Relaxed surfaces of CsGaS2 (C2/c)

Miller indices refer to the conventional cell with roughly a = 7.5 Å, b = 12.3 Å, c = 6.0 Å, beta = 113.0°. A slab's termination, or an adsorbate's site, needn't be the most stable one. Unless it was free, the lattice is the bulk crystal's, which may come from another functional.

A (010) slab (6 Cs, 6 Ga and 12 S atoms), relaxed in r2SCAN:
24
Lattice="5.9246 0 0 2.9239 6.9136 0 0 0 32.2777" pbc="T T F"
Cs 1.481 0 8.305
S 4.439 2.201 8.736
S 7.372 4.713 8.736
Ga 2.943 3.457 9.919
Ga 5.905 3.457 9.96
S 1.481 2.22 11.176
S 4.405 4.694 11.176
Cs 4.443 0 11.764
Cs 2.943 3.457 14.346
S 5.893 1.241 14.915
S 5.917 5.672 14.915
Ga 1.481 0 16.098
Ga 4.443 0 16.179
S 2.931 1.241 17.363
S 2.955 5.672 17.363
Cs 5.905 3.457 17.932
Cs 1.481 0 20.514
S 4.443 2.22 21.102
S 7.368 4.694 21.102
Ga 2.943 3.457 22.318
Ga 5.905 3.457 22.359
S 1.476 2.201 23.542
S 4.41 4.713 23.542
Cs 4.443 0 23.972

A (110) slab (6 Cs, 6 Ga and 12 S atoms), relaxed in r2SCAN:
24
Lattice="5.9246 0 0 1.4619 7.0715 0 0 0 32.7336" pbc="T T F"
Cs 5.807 3.12 8.483
S 1.397 6.47 8.632
S 2.895 1.606 9.812
Ga 2.91 6.96 10.258
Ga 5.867 7.024 10.301
S 4.417 5.345 10.869
S 5.922 0.461 11.944
Cs 1.497 3.811 12.511
Cs 4.445 6.947 14.192
S 4.433 3.233 14.685
S 1.469 5.368 15.889
Ga 5.943 3.657 16.348
Ga 2.982 3.727 16.386
S 1.532 2.016 16.845
S 4.492 4.151 18.048
Cs 4.481 0.437 18.542
Cs 1.504 3.572 20.222
S 3.003 6.923 20.79
S 4.508 2.039 21.865
Ga 3.058 0.36 22.432
Ga 0.09 0.424 22.476
S 6.03 5.778 22.921
S 1.603 0.914 24.102
Cs 3.118 4.264 24.251

A (130) slab (6 Cs, 6 Ga and 12 S atoms), relaxed in r2SCAN:
24
Lattice="5.9246 0 0 -1.5388 12.0665 0 0 0 26.8231" pbc="T T F"
S 5.848 0.35 8.204
S 1.371 10.309 9.563
Ga -0.117 12.027 9.84
Cs -0.106 3.493 9.867
Ga 2.841 12.04 9.875
Cs 4.327 8.452 10.121
S 2.885 1.654 10.347
S 4.346 11.669 11.593
S 1.438 6.428 11.688
S 4.452 4.408 13.118
Cs 1.398 10.09 13.153
Ga -0.019 6.145 13.44
Ga 2.943 6.105 13.384
Cs 1.526 2.159 13.67
S 4.396 7.842 13.705
S 1.486 5.822 15.135
S 4.503 0.581 15.23
S 0.039 10.595 16.476
Cs 4.522 3.797 16.702
Ga 0.083 0.21 16.948
Ga 3.041 0.223 16.983
Cs 3.03 8.756 16.956
S 1.552 1.94 17.26
S 3.001 11.899 18.619
